Relaxed surfaces of In2Ir (Fddd)

Miller indices refer to the conventional cell with roughly a = 5.4 Å, b = 9.8 Å, c = 18.1 Å. A slab's termination, or an adsorbate's site, needn't be the most stable one. Unless it was free, the lattice is the bulk crystal's, which may come from another functional.

A (011) slab (16 In and 8 Ir atoms), relaxed in r2SCAN:
24
Lattice="5.3613 0 0 0 10.2994 0 0 0 21.5277" pbc="T T F"
In 4.502 0.026 7.186
In 3.54 5.176 7.186
In 1.762 2.367 7.497
In 0.919 7.517 7.497
Ir 0.906 4.844 7.777
Ir 1.775 9.993 7.777
In 4.692 3.288 9.429
In 3.35 8.438 9.429
Ir 3.213 1.018 9.55
Ir 4.829 6.168 9.55
In 0.509 0.383 10.115
In 2.172 5.532 10.115
In 2.172 2.776 11.412
In 0.509 7.926 11.412
Ir 4.829 2.141 11.978
Ir 3.213 7.291 11.978
In 4.692 5.02 12.098
In 3.35 10.17 12.098
Ir 0.906 3.465 13.751
Ir 1.775 8.614 13.751
In 0.919 0.792 14.031
In 1.762 5.942 14.031
In 3.54 3.133 14.341
In 4.502 8.282 14.341

A (011) slab with H added as an adsorbate (1 H, 32 In and 16 Ir atoms), relaxed in r2SCAN with the first 24 atoms held:
49
Lattice="-10.7226 0 0 -5.3613 -10.2994 0 0 0 21.5277" pbc="T T F"
In -11.582 -10.273 5.936
In -6.22 -10.273 5.936
In -12.544 -5.123 5.936
In -7.183 -5.123 5.936
In -14.322 -7.932 6.247
In -8.961 -7.932 6.247
In -9.804 -2.783 6.247
In -4.442 -2.783 6.247
Ir -9.817 -5.456 6.527
Ir -4.456 -5.456 6.527
Ir -8.947 -0.306 6.527
Ir -3.586 -0.306 6.527
In -11.392 -7.011 8.179
In -6.03 -7.011 8.179
In -7.373 -1.861 8.179
In -2.011 -1.861 8.179
Ir -12.871 -9.282 8.3
Ir -7.51 -9.282 8.3
Ir -11.255 -4.132 8.3
Ir -5.894 -4.132 8.3
In -15.575 -9.917 8.865
In -10.214 -9.917 8.865
In -8.551 -4.767 8.865
In -3.189 -4.767 8.865
In -13.905 -7.522 10.159
In -8.549 -7.526 10.163
In -10.183 -2.357 10.167
In -4.838 -2.377 10.161
Ir -11.252 -8.165 10.722
Ir -5.897 -8.155 10.71
Ir -7.515 -3.006 10.71
Ir -2.127 -3.02 10.712
In -11.374 -5.288 10.845
In -6.024 -5.28 10.854
In -7.348 -0.154 10.854
In -1.992 -0.135 10.855
Ir -9.799 -6.834 12.498
Ir -4.442 -6.832 12.504
Ir -3.557 -1.688 12.507
Ir -8.89 -1.664 12.644
In -15.146 -9.488 12.694
In -9.786 -9.506 12.766
In -8.929 -4.361 12.752
In -3.593 -4.359 12.761
In -11.573 -2.101 13.045
In -12.531 -7.184 13.086
In -7.165 -7.164 13.093
In -6.167 -2.03 13.069
H -8.807 -1.267 14.187

A (011) slab with S added as an adsorbate (32 In, 16 Ir and 1 S atoms), relaxed in r2SCAN with the first 24 atoms held:
49
Lattice="-10.7226 0 0 -5.3613 -10.2994 0 0 0 21.5277" pbc="T T F"
In -11.582 -10.273 5.936
In -6.22 -10.273 5.936
In -12.544 -5.123 5.936
In -7.183 -5.123 5.936
In -14.322 -7.932 6.247
In -8.961 -7.932 6.247
In -9.804 -2.783 6.247
In -4.442 -2.783 6.247
Ir -9.817 -5.456 6.527
Ir -4.456 -5.456 6.527
Ir -8.947 -0.306 6.527
Ir -3.586 -0.306 6.527
In -11.392 -7.011 8.179
In -6.03 -7.011 8.179
In -7.373 -1.861 8.179
In -2.011 -1.861 8.179
Ir -12.871 -9.282 8.3
Ir -7.51 -9.282 8.3
Ir -11.255 -4.132 8.3
Ir -5.894 -4.132 8.3
In -15.575 -9.917 8.865
In -10.214 -9.917 8.865
In -8.551 -4.767 8.865
In -3.189 -4.767 8.865
In -4.829 -2.376 10.135
In -13.916 -7.55 10.164
In -8.58 -7.532 10.16
In -10.179 -2.408 10.176
Ir -11.286 -8.209 10.731
Ir -5.926 -8.137 10.705
Ir -2.125 -3.041 10.702
Ir -7.465 -3.004 10.751
In -2.056 -0.126 10.82
In -11.364 -5.294 10.875
In -6.048 -5.282 10.875
In -7.384 -0.205 10.887
Ir -9.819 -6.883 12.497
Ir -4.447 -6.838 12.482
Ir -9.098 -1.653 12.533
Ir -3.589 -1.681 12.472
In -15.27 -9.486 12.738
In -8.794 -4.449 12.732
In -3.524 -4.384 12.74
In -9.856 -9.545 12.794
In -12.547 -7.197 13.09
In -7.188 -7.216 13.103
In -6.075 -2.312 13.131
In -11.686 -1.978 13.078
S -8.119 -2.619 14.493

A (011) slab with S added as an adsorbate (32 In, 16 Ir and 1 S atoms), relaxed in r2SCAN with the first 24 atoms held:
49
Lattice="-10.7226 0 0 -5.3613 -10.2994 0 0 0 21.5277" pbc="T T F"
In -11.582 -10.273 5.936
In -6.22 -10.273 5.936
In -12.544 -5.123 5.936
In -7.183 -5.123 5.936
In -14.322 -7.932 6.247
In -8.961 -7.932 6.247
In -9.804 -2.783 6.247
In -4.442 -2.783 6.247
Ir -9.817 -5.456 6.527
Ir -4.456 -5.456 6.527
Ir -8.947 -0.306 6.527
Ir -3.586 -0.306 6.527
In -11.392 -7.011 8.179
In -6.03 -7.011 8.179
In -7.373 -1.861 8.179
In -2.011 -1.861 8.179
Ir -12.871 -9.282 8.3
Ir -7.51 -9.282 8.3
Ir -11.255 -4.132 8.3
Ir -5.894 -4.132 8.3
In -15.575 -9.917 8.865
In -10.214 -9.917 8.865
In -8.551 -4.767 8.865
In -3.189 -4.767 8.865
In -8.555 -7.529 10.121
In -4.853 -2.367 10.146
In -10.217 -2.407 10.163
In -13.902 -7.502 10.279
Ir -11.279 -8.179 10.72
Ir -5.861 -8.16 10.722
Ir -7.511 -2.99 10.716
Ir -2.138 -3.023 10.721
In -6.076 -5.272 10.832
In -1.993 -0.146 10.82
In -11.446 -5.327 10.888
In -7.413 -0.119 10.855
Ir -9.718 -6.793 12.455
Ir -8.969 -1.69 12.491
Ir -3.59 -1.679 12.478
Ir -4.645 -6.753 12.6
In -9.725 -9.499 12.702
In -3.627 -4.342 12.727
In -15.239 -9.542 12.786
In -8.944 -4.325 12.785
In -7.22 -7.169 13.133
In -11.596 -2.037 13.093
In -6.223 -1.994 13.079
In -12.093 -7.444 13.306
S -14.225 -7.629 14.463
